Relaxed point defects in HgCd3S8Li8 (Cmm2)

Each is one defect in a periodic cell, named by the atoms that it adds and removes. Nearby atoms may have rearranged, and its site needn't be the most stable one. Unless it was free, the lattice is the bulk crystal's, which may come from another functional.

S in place of one Cd atom (Cd11Hg4Li32S33, charge +2), loosely relaxed in r2SCAN+rVV10:
80
Lattice="8.0988 -8.1197 0 -8.0988 -8.1197 0 0 0 -11.7047" pbc="T T T"
S 0.012 -12.176 -11.485
Hg 0.013 -7.646 -11.423
S 1.745 -12.077 -10.333
S -1.837 -12.046 -10.243
S -6.087 -8.115 -10.233
S -2.125 -8.061 -10.238
S 2.128 -8.071 -10.232
S 6.095 -8.072 -10.238
S -1.979 -4.021 -10.173
S 2.086 -4.045 -10.21
Cd -1.995 -14.205 -8.715
Cd 1.958 -14.234 -8.735
Cd -6.064 -10.113 -8.706
Cd 6.077 -10.056 -8.707
Cd -1.989 -9.995 -8.655
Cd 1.961 -10.025 -8.68
Cd -2.054 -6.057 -8.671
Cd 2.063 -6.05 -8.672
S -4.022 -10.18 -7.156
S 4.008 -10.187 -7.193
S -4.108 -6.067 -7.177
S 0.003 -2.065 -7.156
S -0.007 -14.183 -7.129
S -0.003 -10.168 -7.104
S 0.002 -6.132 -7.148
S 4.09 -6.076 -7.142
Li -4.089 -8.131 -5.951
Li -4.037 -12.189 -5.867
Li 4.018 -12.187 -5.898
Li -0.002 -8.148 -5.888
Li 4.073 -8.148 -5.947
Li -0.003 -4.096 -5.91
Li -0.004 -0.022 -5.937
Li -0.012 -12.181 -5.834
Li -2.014 -14.216 -5.664
Li 2.007 -14.212 -5.683
Li 2.037 -10.165 -5.659
Li -2.027 -6.116 -5.674
Li 2.035 -6.116 -5.657
Li -2.022 -2.076 -5.708
Li 2.024 -2.073 -5.692
Li -2.038 -10.172 -5.646
S 1.983 -12.173 -4.354
S -6.046 -8.163 -4.44
S 6.036 -8.172 -4.442
S -2.058 -4.092 -4.391
S 2.028 -4.09 -4.376
S -2.006 -12.18 -4.336
S -1.995 -8.154 -4.334
S 1.988 -8.16 -4.321
Li -0.006 -7.803 -3.17
Li -0.006 -0.08 -3.155
Li 4.004 -12.193 -3.096
Li -4.046 -8.17 -3.119
Li 4.047 -8.138 -3.112
Li 4.061 -4.076 -3.059
Li -0.018 -4.012 -3.109
Li -0.006 -12.346 -2.978
Li 6.032 -10.16 -2.898
Li -6.088 -6.165 -2.945
Li 6.066 -6.169 -2.912
Li -2.087 -6.069 -2.864
Li 2.02 -2.048 -2.874
Li -2.013 -10.233 -2.823
Li 1.979 -10.228 -2.838
Li 2.043 -6.051 -2.829
S 0.004 -14.372 -1.827
S -0.035 -2.063 -1.664
S -4.033 -10.141 -1.628
S 3.986 -10.144 -1.629
S -4.113 -6.106 -1.646
S 4.07 -6.106 -1.633
S -0.036 -6.036 -1.613
S -0.014 -10.581 -1.023
Hg -3.688 -4.086 -0.206
Hg 0.019 -16.149 -0.111
Cd -4.12 -8.122 -0.08
Cd 4.132 -8.119 -0.076
Hg 4.02 -4.076 -0.087
Cd 0.065 -3.954 -0.021

S in place of one Cd atom (Cd11Hg4Li32S33, charge +1, atomic moments summing to 0.7 μB), loosely relaxed in r2SCAN+rVV10:
80
Lattice="8.0988 -8.1197 0 -8.0988 -8.1197 0 0 0 -11.7047" pbc="T T T"
S 0.35 -11.887 -11.632
Hg -0.016 -7.756 -11.483
S 2.01 -11.952 -10.397
S -2.025 -12.237 -10.165
S -2.107 -8.174 -10.207
S 6.065 -8.16 -10.211
S -6.09 -8.081 -10.232
S 2.109 -8.024 -10.219
S -1.99 -4.097 -10.173
S 2.013 -4.007 -10.228
Cd 1.947 -14.18 -8.762
Cd -2.06 -10.221 -8.698
Cd -6.074 -10.105 -8.712
Cd 1.972 -9.972 -8.666
Cd -2.045 -6.15 -8.688
Cd 6.03 -6.148 -8.693
Cd 2.045 -5.988 -8.68
Cd -2.026 -2.034 -8.701
S -0.011 -14.182 -7.15
S 4.012 -10.187 -7.165
S -4.112 -6.061 -7.19
S -4.064 -10.16 -7.115
S -0.023 -10.175 -7.134
S -0.01 -6.126 -7.136
S 4.034 -6.099 -7.084
S -0.005 -2.058 -7.142
Li 4.02 -12.193 -5.888
Li -0.013 -8.155 -5.901
Li 4.045 -8.158 -5.909
Li -4.097 -8.116 -5.932
Li -0.009 -4.089 -5.9
Li 4.036 -4.064 -5.851
Li -0.009 -0.01 -5.932
Li -0.015 -12.182 -5.843
Li -2.026 -14.2 -5.662
Li 1.998 -14.219 -5.691
Li -2.049 -10.162 -5.659
Li 2.008 -10.187 -5.684
Li -2.027 -6.108 -5.686
Li 2.017 -6.121 -5.655
Li -2.029 -2.06 -5.707
Li 2.016 -2.067 -5.68
S 1.998 -12.191 -4.363
S -6.062 -8.155 -4.425
S 6.04 -8.153 -4.44
S -2.056 -4.089 -4.395
S 2.012 -4.089 -4.365
S -2.003 -12.166 -4.325
S 1.986 -8.169 -4.346
S -1.998 -8.149 -4.339
Li 4.02 -12.207 -3.08
Li -4.052 -8.183 -3.104
Li 4.048 -8.112 -3.101
Li 0.004 -7.891 -3.123
Li -0.025 -4.013 -3.093
Li -0.017 -0.057 -3.124
Li 0.02 -12.305 -2.958
Li 4.049 -4.071 -3.024
Li 2.061 -10.2 -2.911
Li 6.058 -10.15 -2.913
Li -6.107 -6.175 -2.914
Li -2.081 -6.085 -2.877
Li 6.04 -6.144 -2.89
Li 2.016 -2.047 -2.856
Li -1.991 -10.209 -2.802
Li 2.014 -6.06 -2.842
S -0.035 -14.35 -1.794
S 4.047 -10.138 -1.658
S -4.102 -6.128 -1.651
S -0.034 -2.05 -1.655
S -4.035 -10.153 -1.628
S -0.051 -6.056 -1.624
S 4.019 -6.115 -1.644
S 0.248 -10.306 -1.235
Hg -3.754 -4.083 -0.184
Hg -0.027 -16.103 -0.071
Cd -4.094 -8.142 -0.065
Cd 4.111 -8.118 -0.077
Hg -3.995 -12.215 -0.002
Cd 0.019 -3.975 -0.045

Li in place of one S atom (Cd12Hg4Li33S31, charge +1), loosely relaxed in r2SCAN+rVV10:
80
Lattice="8.0988 -8.1197 0 -8.0988 -8.1197 0 0 0 -11.7047" pbc="T T T"
Hg -7.062 -8.105 -11.292
S 2.032 -12.096 -10.328
S -2.203 -8.12 -10.3
S 2.073 -8.123 -10.31
S 6.31 -8.121 -10.263
S 2.033 -4.151 -10.333
S -1.994 -12.15 -10.203
S -1.994 -4.092 -10.204
Cd 5.898 -10.161 -8.81
Cd 2.002 -10.094 -8.756
Cd 2.002 -6.154 -8.757
Cd 5.899 -6.082 -8.81
Cd 2.087 -13.876 -8.68
Cd -2.012 -10.091 -8.749
Cd -2.011 -6.149 -8.749
Cd 2.088 -2.392 -8.66
Li 8.08 -8.124 -8.637
S 0.01 -14.305 -7.243
S -0.007 -10.166 -7.17
S -4.061 -10.114 -7.166
S -4.063 -6.128 -7.172
S -0.007 -6.074 -7.17
S 0.008 -1.939 -7.239
S 4.014 -10.157 -7.145
S 4.013 -6.082 -7.146
Li -4.056 -12.165 -5.894
Li -0.01 -12.214 -5.918
Li -4.064 -8.119 -5.866
Li -0.006 -8.12 -5.911
Li 4.014 -8.119 -5.893
Li -4.058 -4.077 -5.898
Li -0.011 -4.028 -5.914
Li -1.993 -10.162 -5.69
Li 1.997 -10.154 -5.684
Li -6.05 -10.112 -5.655
Li 6.015 -10.131 -5.677
Li -8.089 -8.12 -5.716
Li -6.05 -6.128 -5.661
Li -1.995 -6.08 -5.692
Li 1.997 -6.085 -5.685
Li 6.016 -6.111 -5.679
S -2.026 -12.195 -4.41
S 2.016 -12.194 -4.421
S -2.034 -8.12 -4.417
S 2.008 -8.12 -4.395
S 6.083 -8.12 -4.378
S -2.026 -4.047 -4.41
S 2.017 -4.046 -4.419
S -6.081 -8.119 -4.348
Li 0.005 -12.249 -3.065
Li 4.04 -12.161 -3.069
Li -4.037 -8.12 -3.078
Li -0.017 -8.119 -3.053
Li 4.045 -8.12 -3.092
Li 4.04 -4.079 -3.067
Li 0.005 -3.989 -3.063
Li 1.995 -14.193 -2.857
Li -2.036 -10.153 -2.887
Li 1.999 -10.147 -2.867
Li 8.097 -8.12 -2.862
Li -2.035 -6.086 -2.888
Li 1.999 -6.092 -2.865
Li 1.995 -2.046 -2.854
Li -1.99 -14.232 -2.82
Li -1.989 -2.007 -2.819
S 0.027 -14.238 -1.572
S -0.032 -10.165 -1.647
S -4.071 -10.122 -1.637
S 4.043 -10.123 -1.641
S -4.071 -6.116 -1.639
S -0.032 -6.073 -1.646
S 4.043 -6.117 -1.64
S 0.027 -1.998 -1.57
Hg -3.938 -12.177 -0.089
Cd -0.031 -12.216 -0.102
Hg -0.052 -8.119 -0.052
Hg -3.94 -4.062 -0.089
Cd -0.033 -4.019 -0.102
Cd -4.295 -8.119 -0.024
Cd 4.209 -8.121 -0.037

Li in place of one S atom (Cd12Hg4Li33S31, charge +3), loosely relaxed in r2SCAN+rVV10:
80
Lattice="8.0988 -8.1197 0 -8.0988 -8.1197 0 0 0 -11.7047" pbc="T T T"
Hg -4.053 -4.268 -11.698
S 2.034 -12.062 -10.274
S -1.907 -4.054 -10.306
S 2.163 -4.094 -10.283
S -1.884 -12.234 -10.178
S 1.954 -8.071 -10.178
S 5.906 -8.24 -10.141
S -2.023 -8.119 -10.068
Cd -1.924 -10.226 -8.654
Cd 2.1 -10.05 -8.669
Cd 2.074 -6.078 -8.674
Cd 6.079 -6.102 -8.653
Cd -1.935 -6.03 -8.674
Cd -1.935 -2.206 -8.583
Cd 2.062 -13.655 -8.439
Cd 2.115 -2.51 -8.442
S 0.041 -14.24 -7.141
S 0.088 -10.172 -7.108
S 4.113 -10.151 -7.116
S -3.969 -10.122 -7.104
S -3.993 -6.055 -7.137
S 0.061 -6.019 -7.113
S 4.085 -6.045 -7.108
S 0.09 -1.995 -7.107
Li 0.043 -12.196 -5.861
Li -3.998 -8.087 -5.9
Li 0.073 -8.098 -5.907
Li 4.094 -8.096 -5.889
Li -3.987 -12.149 -5.825
Li -8.019 -8.106 -5.838
Li -3.988 -4.043 -5.823
Li 0.054 -4.023 -5.81
Li -1.989 -14.183 -5.663
Li -1.921 -10.131 -5.657
Li -1.94 -6.048 -5.663
Li -1.974 -1.996 -5.652
Li 2.085 -10.15 -5.628
Li -5.97 -10.123 -5.562
Li -6.01 -6.105 -5.611
Li 2.079 -6.058 -5.626
S -1.975 -12.155 -4.368
S -1.978 -8.092 -4.396
S 2.101 -8.109 -4.361
S 6.162 -8.088 -4.374
S -1.984 -4.022 -4.363
S 2.087 -12.182 -4.333
S -6.035 -8.111 -4.343
S 2.06 -4.024 -4.312
Li -4.006 -8.175 -3.156
Li 0.043 -12.033 -3.115
Li 0.063 -8.085 -3.087
Li 4.143 -8.106 -3.095
Li -4 -12.17 -3.046
Li -8.032 -8.125 -3.02
Li -3.979 -4.024 -3.019
Li 0.009 -3.988 -3.032
Li -1.974 -1.998 -2.952
Li -1.93 -14.156 -2.934
Li -2.003 -10.126 -2.901
Li -5.962 -6.112 -2.923
Li -1.967 -6.064 -2.925
Li 2.089 -6.074 -2.857
Li 2.101 -10.102 -2.826
Li 1.985 -2.005 -2.762
S 0.158 -14.085 -1.663
S -3.985 -6.134 -1.654
S 0.034 -6.074 -1.654
S -4.043 -10.145 -1.625
S 0.015 -10.07 -1.648
S 4.164 -6.096 -1.643
S 4.15 -10.125 -1.543
S -0.066 -1.95 -1.487
Cd -3.505 -8.151 -0.269
Cd 0.024 -12.01 -0.074
Cd 3.814 -8.028 -0.074
Hg 7.43 -7.506 -0.114
Cd 0.189 -4.115 -0.084
Li -2.014 -2.068 -0.096
Hg -3.831 -12.193 -0.048
Hg -0.043 -8.035 -0.014

Li in place of one S atom (Cd12Hg4Li33S31, charge -1), loosely relaxed in r2SCAN+rVV10:
80
Lattice="8.0988 -8.1197 0 -8.0988 -8.1197 0 0 0 -11.7047" pbc="T T T"
Hg 3.939 -12.224 -11.686
Hg 0.03 -8.12 -11.695
Cd 4.203 -8.12 -11.66
Hg 3.939 -4.018 -11.687
S -2.025 -12.141 -10.261
S -2.171 -8.122 -10.286
S -2.026 -4.1 -10.261
S 2.077 -8.12 -10.168
S 6.334 -8.123 -10.248
S 1.992 -12.498 -10.075
S 1.992 -3.739 -10.075
Cd 2.014 -10.296 -8.787
Cd 5.954 -10.192 -8.789
Cd -5.865 -9.5 -8.826
Cd -5.867 -6.737 -8.825
Cd 5.953 -6.05 -8.79
Cd 2.014 -5.943 -8.787
Cd -2.038 -10.136 -8.739
Cd -2.039 -6.108 -8.739
Li 7.972 -8.121 -8.505
S -0.067 -14.276 -7.163
S 0.001 -10.148 -7.179
S 0.001 -6.093 -7.178
S -0.067 -1.965 -7.162
S -3.997 -10.173 -7.103
S 4.007 -10.143 -7.148
S -3.998 -6.067 -7.102
S 4.007 -6.098 -7.148
Li -0.024 -12.208 -5.952
Li -0.024 -4.033 -5.951
Li 4.045 -12.168 -5.891
Li -4.016 -8.12 -5.889
Li -0.003 -8.12 -5.9
Li 4.016 -8.12 -5.878
Li 4.045 -4.073 -5.892
Li -6.078 -6.095 -5.76
Li 2.022 -2.027 -5.761
Li -2.011 -10.151 -5.692
Li 2 -10.143 -5.71
Li 6.054 -10.125 -5.696
Li 8.05 -8.121 -5.71
Li -2.012 -6.089 -5.692
Li 2 -6.098 -5.71
Li 6.053 -6.116 -5.697
S -2.037 -12.185 -4.411
S 2.02 -12.164 -4.428
S -6.088 -8.12 -4.392
S -1.987 -8.12 -4.367
S 2.001 -8.121 -4.371
S -2.037 -4.056 -4.41
S 2.02 -4.077 -4.428
S 6.012 -8.12 -4.334
Li -0.003 -12.209 -3.102
Li 4.045 -12.168 -3.056
Li -4.05 -8.12 -3.103
Li 4.045 -4.073 -3.056
Li -0.002 -4.031 -3.102
Li 0.004 -8.12 -2.988
Li 4.006 -8.121 -3.019
Li 1.996 -14.192 -2.907
Li -1.992 -10.176 -2.877
Li 2.001 -10.164 -2.863
Li 6.036 -10.17 -2.852
Li 8.057 -8.12 -2.879
Li -1.992 -6.065 -2.877
Li 2.002 -6.077 -2.863
Li 6.036 -6.071 -2.852
Li 1.996 -2.049 -2.907
S -0.04 -14.137 -1.715
S -4.03 -10.171 -1.704
S -4.03 -6.07 -1.704
S -0.04 -2.103 -1.715
S 0.004 -10.183 -1.578
S 4.006 -10.141 -1.572
S 0.005 -6.057 -1.578
S 4.007 -6.1 -1.572
Hg -6.874 -8.12 -0.117
Cd -4.179 -8.121 -0.115
Cd 0.052 -12.285 -0.029
Cd 0.053 -3.954 -0.029

Li in place of one S atom (Cd12Hg4Li33S31, charge -3), loosely relaxed in r2SCAN+rVV10:
80
Lattice="8.0988 -8.1197 0 -8.0988 -8.1197 0 0 0 -11.7047" pbc="T T T"
Hg -4.098 -4.139 -11.69
Hg 3.906 -4.013 -11.693
Hg -7.209 -8.109 -11.513
Hg -0.304 -7.343 -10.902
S -2.008 -12.237 -10.302
S 6.45 -8.171 -10.239
S 2.398 -8.127 -10.201
S -2.016 -4.1 -10.243
S 2.008 -12.42 -10.097
S -3.186 -8.423 -10.067
S 2.018 -3.692 -10.052
Cd -5.52 -9.277 -8.953
Cd -2.031 -6.341 -8.902
Cd -2.034 -10.242 -8.764
Cd 2.069 -10.191 -8.827
Cd -5.918 -6.573 -8.794
Cd 5.992 -6.11 -8.781
Cd 2.029 -5.99 -8.843
Cd -2.097 -2.115 -8.743
Li 0.04 -0.079 -8.438
S 0.012 -10.145 -7.218
S 0.011 -6.11 -7.183
S -0.093 -14.283 -7.108
S 4.032 -10.139 -7.124
S 4.042 -6.113 -7.15
S -3.948 -6.039 -7.108
S -0.123 -1.973 -7.075
S -3.97 -10.23 -7.017
Li -0.034 -4.055 -5.963
Li -0.019 -12.205 -5.942
Li -3.988 -8.12 -5.929
Li 0.009 -8.123 -5.872
Li 4.034 -8.121 -5.862
Li 4.057 -4.112 -5.874
Li -4.026 -4.05 -5.9
Li 2.016 -2.042 -5.86
Li -6.038 -6.112 -5.789
Li -1.997 -10.15 -5.676
Li 2.017 -10.15 -5.73
Li 6.048 -10.125 -5.668
Li 8.037 -8.133 -5.669
Li -1.982 -6.086 -5.728
Li 1.992 -6.122 -5.75
Li 6.049 -6.12 -5.679
S 2.027 -12.176 -4.466
S 2.031 -4.094 -4.484
S -2.018 -12.201 -4.419
S -6.073 -8.125 -4.415
S -1.953 -8.118 -4.373
S 2.02 -8.137 -4.383
S -2.05 -4.058 -4.424
S 6.021 -8.115 -4.304
Li -4.008 -8.144 -3.177
Li 4.037 -12.179 -3.088
Li 0.008 -12.139 -3.067
Li 0.003 -4.053 -3.131
Li 4.048 -4.1 -3.104
Li 1.984 -14.18 -2.958
Li 4.008 -8.131 -3.021
Li 1.98 -2.087 -3
Li -2.018 -14.175 -2.856
Li -1.956 -10.187 -2.859
Li 1.991 -10.168 -2.857
Li -1.972 -6.057 -2.899
Li 2.029 -6.07 -2.914
Li -2.034 -2.076 -2.873
Li -0.001 -16.237 -2.818
Li 0.031 -8.113 -2.791
S -4.064 -10.226 -1.806
S -4.051 -6.082 -1.751
S -0.009 -14.127 -1.715
S 0.049 -5.963 -1.726
S -0.019 -2.111 -1.749
S 0.02 -10.189 -1.624
S 4.045 -10.175 -1.616
S 4.053 -6.103 -1.607
Cd -4.602 -8.178 -0.363
Cd 0.089 -12.178 -0.09
Cd 0.09 -3.997 -0.061
Cd 4.353 -8.151 -0.021

Li in place of one S atom (Cd12Hg4Li33S31, charge +2, atomic moments summing to 0.5 μB), loosely relaxed in r2SCAN+rVV10:
80
Lattice="8.0988 -8.1197 0 -8.0988 -8.1197 0 0 0 -11.7047" pbc="T T T"
Hg -3.997 -4.19 -11.675
Hg -7.432 -7.935 -11.484
S 2.03 -12.092 -10.275
S 6.22 -8.12 -10.32
S 2.151 -4.084 -10.285
S -1.9 -3.945 -10.255
S 2.06 -8.082 -10.207
S -1.916 -12.173 -10.14
S -2.033 -8.058 -10.14
Cd -1.969 -10.132 -8.674
Cd 2.069 -10.078 -8.691
Cd 6.092 -10.047 -8.657
Cd 2.075 -6.081 -8.69
Cd 6.099 -6.136 -8.715
Cd -1.958 -5.973 -8.705
Cd 2.022 -13.798 -8.528
Cd 2.036 -2.394 -8.529
S -4.019 -6.073 -7.161
S 0.026 -14.224 -7.115
S -4.027 -10.105 -7.133
S 0.054 -10.143 -7.12
S 4.08 -10.147 -7.118
S 4.097 -6.068 -7.129
S 0.046 -6.037 -7.135
S 0.038 -1.974 -7.113
Li -4.006 -12.153 -5.869
Li 0.026 -12.167 -5.858
Li -4.037 -8.088 -5.889
Li 0.044 -8.093 -5.893
Li 4.074 -8.102 -5.876
Li -4.015 -4.051 -5.852
Li 0.03 -4.025 -5.857
Li -8.052 -8.098 -5.808
Li -2.01 -14.187 -5.651
Li -1.965 -10.135 -5.662
Li 6.089 -10.131 -5.674
Li -1.966 -6.065 -5.681
Li 2.073 -6.068 -5.655
Li -6.025 -10.101 -5.604
Li 2.059 -10.129 -5.636
Li -6.036 -6.086 -5.604
S -1.992 -12.159 -4.358
S -2.008 -8.099 -4.393
S 2.066 -8.104 -4.353
S 6.121 -8.103 -4.367
S -2.001 -4.041 -4.376
S 2.046 -4.03 -4.364
S 2.081 -12.155 -4.345
S -6.07 -8.098 -4.325
Li -4.032 -12.17 -3.061
Li 0.05 -12.158 -3.065
Li -4.037 -8.13 -3.128
Li 0.025 -8.127 -3.061
Li 4.105 -8.093 -3.064
Li 0.016 -4.048 -3.056
Li -3.997 -4.007 -3.016
Li -1.976 -2.008 -2.966
Li 0.009 -16.214 -2.939
Li 2.025 -14.178 -2.854
Li -2.013 -10.139 -2.879
Li -2.016 -6.078 -2.909
Li 2.021 -6.081 -2.872
Li -1.991 -14.193 -2.849
Li 2.089 -10.112 -2.797
Li 1.993 -2.022 -2.835
S 4.053 -6.056 -1.652
S 0.034 -14.18 -1.588
S -4.067 -10.123 -1.622
S 0.005 -10.134 -1.624
S -4.045 -6.096 -1.636
S -0.019 -6.108 -1.649
S 4.176 -10.092 -1.527
S -0.009 -2.041 -1.543
Cd -3.732 -8.12 -0.188
Cd -0.007 -12.156 -0.074
Cd 0.16 -4.17 -0.07
Li -1.902 -1.926 -0.13
Hg -3.804 -12.176 -0.049
Hg 0.04 -8.129 -0.01
Cd 4.056 -7.954 0.001

Li in place of one S atom (Cd12Hg4Li33S31, charge -2, atomic moments summing to 0.6 μB), loosely relaxed in r2SCAN+rVV10:
80
Lattice="8.0988 -8.1197 0 -8.0988 -8.1197 0 0 0 -11.7047" pbc="T T T"
Hg -7.275 -8.071 -11.376
Hg -0.534 -7.732 -10.993
S -1.975 -12.103 -10.272
S 2.245 -8.143 -10.232
S 6.331 -8.127 -10.228
S -1.99 -4.144 -10.242
S 2.049 -12.442 -10.105
S 2.036 -3.815 -10.097
S -3.61 -8.286 -9.867
Cd -5.738 -9.643 -8.876
Cd -5.78 -6.624 -8.89
Cd -1.985 -6.365 -8.923
Cd 2.066 -10.206 -8.824
Cd 5.985 -10.237 -8.787
Cd -2.062 -10.053 -8.794
Cd 2.061 -6.063 -8.815
Cd 5.985 -6.012 -8.792
Li 8.042 -8.123 -8.525
S -0.023 -14.283 -7.189
S -0.005 -10.13 -7.234
S 0.012 -6.113 -7.211
S -0.013 -1.955 -7.195
S 4.052 -10.138 -7.14
S -3.961 -6.054 -7.108
S 4.059 -6.105 -7.138
S -3.993 -10.232 -7.002
Li 0.004 -12.202 -5.97
Li 0.004 -4.047 -5.982
Li -3.983 -8.121 -5.915
Li 0.018 -8.121 -5.875
Li 4.053 -8.121 -5.871
Li -4.023 -4.045 -5.908
Li -6.048 -10.159 -5.765
Li -6.023 -6.094 -5.796
Li 4.068 -4.115 -5.849
Li -1.984 -10.161 -5.676
Li 2.018 -10.134 -5.73
Li 6.09 -10.118 -5.708
Li 8.09 -8.119 -5.724
Li -1.974 -6.086 -5.731
Li 2.002 -6.115 -5.731
Li 6.092 -6.124 -5.701
S 2.029 -12.164 -4.467
S 2.024 -4.088 -4.451
S -1.997 -12.21 -4.413
S -6.067 -8.116 -4.409
S -1.941 -8.116 -4.377
S 2.034 -8.126 -4.379
S -2.009 -4.039 -4.437
S 6.072 -8.121 -4.339
Li -3.992 -8.126 -3.186
Li 4.054 -12.157 -3.108
Li 0.021 -12.145 -3.051
Li 0.013 -4.05 -3.077
Li 4.057 -4.087 -3.092
Li 1.993 -14.166 -2.967
Li 4.046 -8.124 -3.049
Li 1.991 -2.073 -2.963
Li -1.945 -10.17 -2.856
Li 2.002 -10.156 -2.85
Li -8.077 -8.11 -2.856
Li -1.954 -6.061 -2.894
Li 2.02 -6.074 -2.874
Li -1.987 -2.05 -2.86
Li -1.983 -14.185 -2.849
Li 0.041 -8.114 -2.797
S -4.058 -10.186 -1.774
S -4.05 -6.073 -1.762
S 0.03 -14.161 -1.664
S 0.036 -5.997 -1.656
S 0.024 -2.052 -1.667
S 0.026 -10.18 -1.6
S 4.071 -10.162 -1.627
S 4.071 -6.091 -1.618
Cd -4.614 -8.134 -0.386
Cd 0.122 -12.175 -0.074
Cd 0.084 -4.017 -0.066
Cd 4.235 -8.132 -0.02
Hg -4.078 -4.104 -0.008
Hg 3.989 -4.016 -0.006

Hg in place of one S atom (Cd12Hg5Li32S31, charge +2), relaxed in r2SCAN+rVV10:
80
Lattice="8.0988 -8.1197 0 -8.0988 -8.1197 0 0 0 -11.7047" pbc="T T T"
Hg 0.02 -7.918 -11.645
Cd 0.067 -11.484 -11.404
Hg 0.147 -0.659 -11.395
S 6.076 -8.144 -10.254
S -2.017 -12.183 -10.235
S 2.09 -12.168 -10.212
S -5.958 -8.135 -10.153
S -2.033 -8.147 -10.2
S 2.058 -8.144 -10.208
S -1.978 -4.064 -10.176
S 1.993 -4.066 -10.216
Cd 2.013 -14.179 -8.696
Cd -2.056 -10.165 -8.665
Cd 2.059 -10.149 -8.658
Cd 6.04 -10.149 -8.67
Cd -2.036 -6.116 -8.68
Cd 2.025 -6.105 -8.705
Cd 6.088 -6.113 -8.735
Cd 2.057 -2.087 -8.645
S -0.005 -14.21 -7.156
S 4.063 -6.086 -7.162
S -0.001 -10.154 -7.137
S 4.05 -10.163 -7.083
S -4.049 -10.147 -7.08
S -4.069 -6.086 -7.123
S 0.003 -6.094 -7.133
S -0.004 -2.025 -7.133
Li -0.011 -12.187 -5.922
Li -4.05 -8.104 -5.881
Li -0.005 -8.119 -5.894
Li 4.027 -8.109 -5.903
Li 8.089 -8.111 -5.925
Li -4.055 -4.076 -5.861
Li -0.005 -4.063 -5.906
Li 4.033 -4.072 -5.882
Li -2.011 -14.206 -5.779
Li 2.009 -14.211 -5.703
Li 2.009 -10.155 -5.655
Li -2.014 -10.139 -5.671
Li -2.017 -6.088 -5.675
Li 2.023 -6.09 -5.683
Li -2.018 -2.045 -5.675
Li 2.01 -2.028 -5.654
S -2.035 -12.189 -4.38
S -2.051 -8.112 -4.369
S 2.02 -8.115 -4.372
S 6.071 -8.111 -4.386
S -2.053 -4.065 -4.358
S 2.024 -4.064 -4.364
S 1.964 -12.205 -4.336
S -6.141 -8.099 -4.333
Li 5.853 -6.089 -3.174
Li -0.052 -11.96 -3.13
Li 4.033 -8.158 -3.073
Li -4.082 -8.111 -3.078
Li -0.014 -8.069 -3.078
Li -0.011 -4.125 -3.123
Li -0.054 -0.215 -3.129
Li 2.025 -14.206 -2.961
Li 4.009 -12.182 -3.027
Li -4.064 -12.143 -3.024
Li 5.989 -10.197 -2.884
Li -2.093 -10.096 -2.878
Li 1.999 -10.117 -2.866
Li -2.103 -6.095 -2.856
Li 2.06 -6.096 -2.858
Li 2.003 -2.065 -2.867
S -0.058 -10.074 -1.671
S -0.027 -6.078 -1.672
S -0.071 -2.107 -1.656
S -4.097 -10.123 -1.636
S 4 -10.145 -1.634
S -4.165 -6.103 -1.616
S 4.124 -6.102 -1.608
Hg -0.515 -14.193 -1.006
Cd 4.04 -8.151 -0.055
Cd -3.987 -8.117 -0.061
Hg -4.093 -12.108 -0.014
Cd -0.006 -4.165 -0.026
Hg -3.922 -4.047 -0.036

Hg in place of one S atom (Cd12Hg5Li32S31, charge +4), loosely relaxed in r2SCAN+rVV10:
80
Lattice="8.0988 -8.1197 0 -8.0988 -8.1197 0 0 0 -11.7047" pbc="T T T"
S 2.088 -12.046 -10.36
S 2.086 -4.193 -10.368
S -1.954 -12.046 -10.304
S -1.956 -4.19 -10.301
S 2.009 -8.121 -10.201
S -2.017 -8.121 -10.128
S 5.884 -8.121 -10.111
Cd 5.7 -10.443 -8.827
Cd 5.7 -5.796 -8.826
Cd -1.945 -10.14 -8.659
Cd 1.97 -10.094 -8.704
Cd -1.947 -6.099 -8.659
Cd 1.971 -6.143 -8.705
Cd 2.251 -13.552 -8.515
Cd 2.25 -2.686 -8.516
Hg 7.828 -8.12 -8.447
S 0.054 -14.114 -7.256
S 0.053 -2.125 -7.256
S 0.032 -10.2 -7.097
S 4.001 -10.18 -7.099
S -3.993 -10.135 -7.102
S -3.994 -6.105 -7.103
S 4.001 -6.062 -7.097
S 0.031 -6.041 -7.096
Li -4.013 -8.12 -5.869
Li 0.03 -8.121 -5.897
Li 4.025 -8.121 -5.902
Li -4.025 -12.164 -5.812
Li 0.009 -12.136 -5.752
Li -4.025 -4.077 -5.812
Li 0.009 -4.104 -5.753
Li 6.035 -10.157 -5.694
Li -8.016 -8.121 -5.69
Li 6.035 -6.084 -5.693
Li -1.962 -10.16 -5.645
Li 2.011 -10.165 -5.624
Li -5.982 -10.127 -5.618
Li -5.982 -6.113 -5.617
Li -1.963 -6.081 -5.645
Li 2.01 -6.076 -5.624
S -2.006 -12.201 -4.385
S 2.025 -12.216 -4.357
S -6.055 -8.12 -4.38
S -2.009 -8.12 -4.402
S 2.053 -8.121 -4.385
S 6.145 -8.121 -4.443
S -2.006 -4.04 -4.386
S 2.025 -4.025 -4.358
Li 4.109 -8.121 -3.162
Li -4.033 -12.182 -3.066
Li -0.004 -12.16 -3.059
Li -8.042 -8.121 -3.055
Li -4.034 -8.121 -3.15
Li 0.021 -8.121 -3.079
Li -4.033 -4.06 -3.065
Li -0.004 -4.082 -3.06
Li -1.982 -14.201 -2.931
Li -6.078 -10.123 -2.861
Li -2.022 -10.148 -2.902
Li 2.036 -10.135 -2.864
Li -6.078 -6.118 -2.861
Li -2.021 -6.094 -2.902
Li 2.036 -6.106 -2.864
Li -1.982 -2.041 -2.932
S -4.062 -10.12 -1.661
S -0.01 -10.147 -1.653
S 4.107 -10.117 -1.677
S -4.062 -6.122 -1.661
S -0.01 -6.095 -1.653
S 4.107 -6.123 -1.676
S 0.009 -14.219 -1.603
S 0.01 -2.023 -1.604
Cd -3.534 -8.12 -0.298
Hg 7.419 -8.122 -0.338
Hg -3.93 -12.184 -0.159
Cd 3.765 -8.121 -0.198
Hg -3.93 -4.057 -0.158
Cd 0.043 -12.153 -0.11
Hg -0.004 -8.121 -0.058
Cd 0.042 -4.089 -0.111
